Relaxed structures from a DFT study of these cases:
- (benzene)(1,3-cyclohexadiene)ruthenium adsorbed on bare TiN(100)
- the reaction Ru(C6H6)(chd) → Ru(chd)* + C6H6* (and then C6H6 leaves to the gas; Ru(C6H6)(chd) = (benzene)(1,3-cyclohexadiene)ruthenium) on bare TiN(100)

They can include metastable forms and reference structures, such as a clean host or a free molecule. Learned potentials proposed many of the starting structures, and made any amorphous part.

A slab (C12H14N52RuTi52), relaxed in r2SCAN+rVV10 with the first 52 atoms held:
131
Lattice="10.77 0 0 0 10.77 0 0 0 27.5" pbc="T T F"
N 0 0 6
Ti 2.071 0.414 6
N 4.142 0.828 6
Ti 6.213 1.243 6
N 8.285 1.657 6
Ti 10.356 2.071 6
N 1.657 2.485 6
Ti 3.728 2.9 6
N 5.799 3.314 6
Ti 7.87 3.728 6
N 9.941 4.142 6
Ti 1.243 4.557 6
N 3.314 4.971 6
Ti 5.385 5.385 6
N 7.456 5.799 6
Ti 9.527 6.213 6
N 0.828 6.628 6
Ti 2.9 7.042 6
N 4.971 7.456 6
Ti 7.042 7.87 6
N 9.113 8.285 6
Ti 0.414 8.699 6
N 2.485 9.113 6
Ti 4.557 9.527 6
N 6.628 9.941 6
Ti 8.699 10.356 6
Ti 0 0 8.112
N 2.071 0.414 8.112
Ti 4.142 0.828 8.112
N 6.213 1.243 8.112
Ti 8.285 1.657 8.112
N 10.356 2.071 8.112
Ti 1.657 2.485 8.112
N 3.728 2.9 8.112
Ti 5.799 3.314 8.112
N 7.87 3.728 8.112
Ti 9.941 4.142 8.112
N 1.243 4.557 8.112
Ti 3.314 4.971 8.112
N 5.385 5.385 8.112
Ti 7.456 5.799 8.112
N 9.527 6.213 8.112
Ti 0.828 6.628 8.112
N 2.9 7.042 8.112
Ti 4.971 7.456 8.112
N 7.042 7.87 8.112
Ti 9.113 8.285 8.112
N 0.414 8.699 8.112
Ti 2.485 9.113 8.112
N 4.557 9.527 8.112
Ti 6.628 9.941 8.112
N 8.699 10.356 8.112
Ti 2.072 0.415 10.223
N 4.142 0.829 10.237
Ti 6.212 1.243 10.223
N 8.283 1.66 10.241
Ti 10.356 2.071 10.216
N 1.654 2.489 10.233
Ti 3.722 2.9 10.227
N 5.799 3.314 10.24
Ti 7.875 3.742 10.236
Ti 1.224 4.57 10.223
N 3.313 4.971 10.231
Ti 5.394 5.385 10.217
Ti 2.887 7.038 10.221
N 4.973 7.456 10.233
Ti 7.062 7.855 10.23
Ti 0.409 8.687 10.233
N 2.485 9.113 10.237
Ti 4.56 9.529 10.223
N 6.631 9.938 10.239
Ti 8.7 10.357 10.218
N 0.002 10.768 10.241
N 9.937 4.144 10.275
N 7.462 5.796 10.267
Ti 9.526 6.217 10.252
N 0.823 6.63 10.277
N 9.118 8.285 10.273
Ti 0.005 0.011 12.234
Ti 4.141 0.828 12.234
Ti 8.278 1.657 12.236
Ti 1.662 2.481 12.229
Ti 5.791 3.307 12.231
Ti 3.307 4.97 12.225
Ti 4.961 7.463 12.216
Ti 2.487 9.123 12.228
Ti 6.622 9.946 12.229
Ti 9.941 4.11 12.326
N 1.254 4.547 12.298
N 9.52 6.221 12.294
N 7.032 7.882 12.332
Ti 9.132 8.313 12.316
N 2.074 0.416 12.389
N 6.209 1.241 12.39
N 10.354 2.074 12.394
N 3.724 2.899 12.39
N 7.857 3.703 12.373
N 5.373 5.378 12.351
Ti 7.459 5.775 12.357
Ti 0.857 6.635 12.37
N 2.903 7.045 12.37
N 0.433 8.725 12.364
N 4.56 9.529 12.387
N 8.7 10.355 12.401
H 6.65 6.179 14.08
H 2.686 5.08 14.436
Ru 9.633 6.158 14.364
H 1.143 3.32 14.451
H 7.838 8.273 14.544
H 1.644 7.361 14.719
C 7.44 6.143 14.858
C 1.062 6.47 14.958
C 1.91 5.218 15.203
C 7.985 7.44 15.229
C 1.037 3.969 15.33
C 10.355 4.353 15.538
H 6.501 4.338 15.649
H 9.667 3.521 15.67
C 6.954 5.288 15.921
C 0.089 6.67 16
H 2.474 5.375 16.13
H 1.365 3.362 16.183
C 10.115 5.502 16.343
H 10.711 7.611 16.513
C 7.995 7.805 16.614
H 8.339 8.799 16.886
H 9.336 5.543 17.087
C 6.992 5.682 17.222
C 7.52 6.964 17.577
H 6.602 5.033 17.998
H 7.507 7.275 18.614

A slab (C6H8N52RuTi52), relaxed in r2SCAN+rVV10 with the first 52 atoms held:
119
Lattice="10.77 0 0 0 10.77 0 0 0 27.5" pbc="T T F"
N 0 0 6
Ti 2.071 0.414 6
N 4.142 0.828 6
Ti 6.214 1.243 6
N 8.285 1.657 6
Ti 10.356 2.071 6
N 1.657 2.485 6
Ti 3.728 2.9 6
N 5.799 3.314 6
Ti 7.87 3.728 6
N 9.942 4.142 6
Ti 1.243 4.557 6
N 3.314 4.971 6
Ti 5.385 5.385 6
N 7.456 5.799 6
Ti 9.527 6.214 6
N 0.828 6.628 6
Ti 2.9 7.042 6
N 4.971 7.456 6
Ti 7.042 7.87 6
N 9.113 8.285 6
Ti 0.414 8.699 6
N 2.485 9.113 6
Ti 4.557 9.527 6
N 6.628 9.942 6
Ti 8.699 10.356 6
Ti 0 0 8.112
N 2.071 0.414 8.112
Ti 4.142 0.828 8.112
N 6.214 1.243 8.112
Ti 8.285 1.657 8.112
N 10.356 2.071 8.112
Ti 1.657 2.485 8.112
N 3.728 2.9 8.112
Ti 5.799 3.314 8.112
N 7.87 3.728 8.112
Ti 9.942 4.142 8.112
N 1.243 4.557 8.112
Ti 3.314 4.971 8.112
N 5.385 5.385 8.112
Ti 7.456 5.799 8.112
N 9.527 6.214 8.112
Ti 0.828 6.628 8.112
N 2.9 7.042 8.112
Ti 4.971 7.456 8.112
N 7.042 7.87 8.112
Ti 9.113 8.285 8.112
N 0.414 8.699 8.112
Ti 2.485 9.113 8.112
N 4.557 9.527 8.112
Ti 6.628 9.942 8.112
N 8.699 10.356 8.112
Ti 2.058 0.395 10.231
N 4.141 0.829 10.239
Ti 6.216 1.246 10.221
N 8.286 1.657 10.24
Ti 10.358 2.069 10.22
N 1.659 2.485 10.24
Ti 3.732 2.897 10.223
N 5.8 3.314 10.236
Ti 7.869 3.73 10.223
N 9.942 4.142 10.242
Ti 1.244 4.561 10.218
N 3.316 4.973 10.241
Ti 5.386 5.381 10.223
N 7.457 5.8 10.24
Ti 9.531 6.22 10.223
Ti 2.892 7.054 10.226
N 4.971 7.455 10.241
Ti 7.043 7.871 10.221
Ti 4.551 9.529 10.216
N 6.627 9.944 10.242
Ti 8.711 10.353 10.226
N 10.768 0.001 10.269
N 0.829 6.625 10.26
N 9.109 8.284 10.259
Ti 0.415 8.7 10.277
N 2.486 9.111 10.27
Ti 4.147 0.841 12.232
Ti 8.273 1.663 12.234
Ti 1.665 2.497 12.232
Ti 5.801 3.315 12.234
Ti 9.933 4.143 12.238
Ti 3.328 4.967 12.233
Ti 7.456 5.789 12.237
Ti 4.983 7.448 12.234
Ti 6.623 9.954 12.233
N 2.103 0.463 12.31
Ti 0.838 6.569 12.291
Ti 9.05 8.272 12.287
N 0.398 8.68 12.271
Ti 10.751 0.036 12.353
N 6.215 1.246 12.39
N 10.355 2.071 12.393
N 3.732 2.9 12.387
N 7.869 3.729 12.391
N 1.244 4.553 12.4
N 5.385 5.381 12.388
N 9.517 6.199 12.377
N 2.927 7.022 12.356
N 7.036 7.868 12.401
Ti 2.526 9.107 12.36
N 4.557 9.529 12.388
N 8.671 10.371 12.359
Ru 0.646 8.991 14.137
H 3.378 0.24 14.829
H 1.432 1.465 14.861
H 3.274 8.552 15.231
H 10.026 0.382 15.444
C 2.404 9.185 15.405
C 0.198 10.613 15.526
C 2.715 10.653 15.629
C 1.427 0.72 15.67
C 1.334 8.587 16.149
C 0.149 9.36 16.217
H 1.364 7.569 16.517
H 3.284 0.002 16.56
H 1.367 1.295 16.603
H 10.006 8.949 16.63
